Relaxed structures: P63/mmc Be(0001) on P-3m1 CaMg2Bi2(0001)

13 cells of Be(0001) on 3 of CaMg2Bi2(0001), with [7-5-20] along [1-100]; the film is strained by +0.6% and +0.6% in the plane and +0.1% along its normal. The learned potential PET-MAD placed the film on the substrate, for up to three pairs of terminations. DFT then relaxed up to 6 Å on each side of the interface, with the rest of the substrate held and the rest of the film rigid, and the same atoms of each slab alone.

The interface (Be78Bi18Ca9Mg18), relaxed in r2SCAN+rVV10:
123
Lattice="0 8.1997 0 -7.1012 -4.0998 0 0 0 46.08" pbc="T T F"
Mg -4.735 -2.73 7.016
Mg -2.368 1.37 7.016
Mg -0.001 5.47 7.016
Bi -7.1 -1.364 7.635
Bi -2.366 -1.364 7.635
Bi -4.733 2.736 7.635
Ca -4.729 0.002 9.603
Ca -7.096 4.101 9.603
Ca -2.362 4.101 9.603
Bi -4.734 -2.733 11.463
Bi -2.367 1.367 11.463
Bi 0 5.466 11.463
Mg -2.367 -1.367 12.456
Mg -4.734 2.733 12.456
Mg 0 2.733 12.456
Mg -4.734 -2.733 14.425
Mg -2.367 1.367 14.425
Mg 0 5.466 14.425
Bi -2.367 -1.367 15.418
Bi -4.734 2.733 15.418
Bi 0 2.733 15.418
Ca -4.734 0 17.266
Ca 0 0 17.266
Ca -2.367 4.1 17.266
Bi -4.734 -2.733 19.114
Bi -2.367 1.367 19.114
Bi 0 5.466 19.114
Mg -2.367 -1.367 20.107
Mg -4.734 2.733 20.107
Mg 0 2.733 20.107
Mg -4.734 -2.733 22.076
Mg -2.367 1.367 22.076
Mg 0 5.466 22.076
Bi -2.365 -1.358 23.077
Bi -4.726 2.732 23.08
Bi -0.005 2.728 23.074
Ca -4.743 0.023 24.923
Ca -0.018 -0.008 24.928
Ca -2.342 4.093 24.928
Bi -4.726 -2.723 26.493
Bi -0.004 5.473 26.693
Bi -2.368 1.39 27.214
Mg -6.898 -1.324 27.743
Mg -4.868 2.892 27.74
Mg -2.423 6.659 27.761
Be -4.686 -2.571 29.814
Be -1.952 0.205 29.909
Be -3.64 1.854 29.93
Be -1.374 2.493 29.942
Be -0.883 4.672 29.892
Be -6.862 -3.211 30.023
Be -4.165 -0.387 30.02
Be -5.764 1.21 29.95
Be -3.058 4.068 30.015
Be -0.314 6.9 29.953
Be -6.315 -1.017 30.12
Be -5.233 3.422 30.119
Be -2.514 6.243 30.146
Be -2.318 1.531 31.746
Be -5.043 -1.301 31.819
Be -2.873 -0.67 31.824
Be -0.681 -0.049 31.797
Be -6.689 0.268 31.791
Be -4.507 0.9 31.798
Be -0.133 2.153 31.84
Be -6.141 2.477 31.809
Be -3.95 3.11 31.828
Be -1.774 3.745 31.792
Be -5.603 4.693 31.803
Be -3.412 5.303 31.823
Be -1.219 5.948 31.807
Be -6.867 -3.209 33.61
Be -4.679 -2.577 33.577
Be -6.319 -1.005 33.619
Be -4.134 -0.368 33.607
Be -1.944 0.259 33.582
Be -5.769 1.205 33.591
Be -3.588 1.84 33.582
Be -1.399 2.468 33.585
Be -5.222 3.41 33.618
Be -3.043 4.044 33.607
Be -0.864 4.678 33.584
Be -2.489 6.25 33.622
Be -0.307 6.888 33.594
Be -5.052 -1.313 35.394
Be -2.867 -0.682 35.394
Be -0.682 -0.052 35.394
Be -6.691 0.264 35.394
Be -4.505 0.894 35.394
Be -2.321 1.525 35.394
Be -0.136 2.156 35.394
Be -6.144 2.471 35.394
Be -3.959 3.102 35.394
Be -1.774 3.733 35.394
Be -5.598 4.679 35.394
Be -3.413 5.31 35.394
Be -1.228 5.94 35.394
Be -6.872 -3.203 37.179
Be -4.688 -2.572 37.179
Be -6.326 -0.995 37.179
Be -4.141 -0.365 37.179
Be -1.956 0.266 37.179
Be -5.78 1.212 37.179
Be -3.595 1.843 37.179
Be -1.41 2.474 37.179
Be -5.234 3.42 37.179
Be -3.049 4.051 37.179
Be -0.864 4.681 37.179
Be -2.502 6.258 37.179
Be -0.318 6.889 37.179
Be -5.052 -1.311 39.007
Be -2.867 -0.68 39.007
Be -0.682 -0.049 39.007
Be -6.691 0.266 39.007
Be -4.506 0.897 39.007
Be -2.321 1.528 39.007
Be -0.136 2.158 39.007
Be -6.144 2.474 39.007
Be -3.959 3.105 39.007
Be -1.774 3.735 39.007
Be -5.598 4.681 39.007
Be -3.413 5.312 39.007
Be -1.228 5.943 39.007

The strained slab of P63/mmc Be(0001) alone (Be78), relaxed in r2SCAN+rVV10:
78
Lattice="0 8.1997 0 -7.1012 -4.0998 0 0 0 22.4" pbc="T T F"
Be -6.854 -3.182 6.635
Be -4.669 -2.551 6.635
Be -6.308 -0.974 6.635
Be -4.123 -0.343 6.635
Be -1.938 0.288 6.635
Be -5.762 1.234 6.635
Be -3.577 1.864 6.635
Be -1.392 2.495 6.635
Be -5.216 3.441 6.635
Be -3.031 4.072 6.635
Be -0.846 4.703 6.635
Be -2.484 6.28 6.635
Be -0.299 6.91 6.635
Be -5.054 -1.307 8.483
Be -2.869 -0.677 8.483
Be -0.684 -0.046 8.483
Be -6.693 0.269 8.483
Be -4.508 0.9 8.483
Be -2.323 1.531 8.483
Be -0.138 2.162 8.483
Be -6.146 2.477 8.483
Be -3.961 3.108 8.483
Be -1.776 3.739 8.483
Be -5.6 4.685 8.483
Be -3.415 5.315 8.483
Be -1.23 5.946 8.483
Be -6.869 -3.202 10.286
Be -4.684 -2.572 10.286
Be -6.322 -0.995 10.286
Be -4.137 -0.364 10.286
Be -1.952 0.267 10.286
Be -5.776 1.213 10.286
Be -3.591 1.844 10.286
Be -1.406 2.474 10.286
Be -5.23 3.42 10.286
Be -3.045 4.051 10.286
Be -0.86 4.682 10.286
Be -2.499 6.259 10.286
Be -0.314 6.89 10.286
Be -5.053 -1.309 12.089
Be -2.868 -0.679 12.089
Be -0.683 -0.048 12.089
Be -6.692 0.267 12.089
Be -4.507 0.898 12.089
Be -2.322 1.529 12.089
Be -0.137 2.16 12.089
Be -6.145 2.475 12.089
Be -3.96 3.106 12.089
Be -1.775 3.737 12.089
Be -5.599 4.683 12.089
Be -3.414 5.313 12.089
Be -1.229 5.944 12.089
Be -6.873 -3.199 13.874
Be -4.689 -2.568 13.874
Be -6.327 -0.992 13.874
Be -4.142 -0.361 13.874
Be -1.957 0.27 13.874
Be -5.781 1.216 13.874
Be -3.596 1.847 13.874
Be -1.411 2.477 13.874
Be -5.235 3.424 13.874
Be -3.05 4.054 13.874
Be -0.865 4.685 13.874
Be -2.504 6.262 13.874
Be -0.319 6.893 13.874
Be -5.053 -1.307 15.702
Be -2.868 -0.676 15.702
Be -0.683 -0.045 15.702
Be -6.692 0.27 15.702
Be -4.507 0.901 15.702
Be -2.322 1.531 15.702
Be -0.137 2.162 15.702
Be -6.145 2.478 15.702
Be -3.96 3.108 15.702
Be -1.776 3.739 15.702
Be -5.599 4.685 15.702
Be -3.414 5.316 15.702
Be -1.229 5.947 15.702
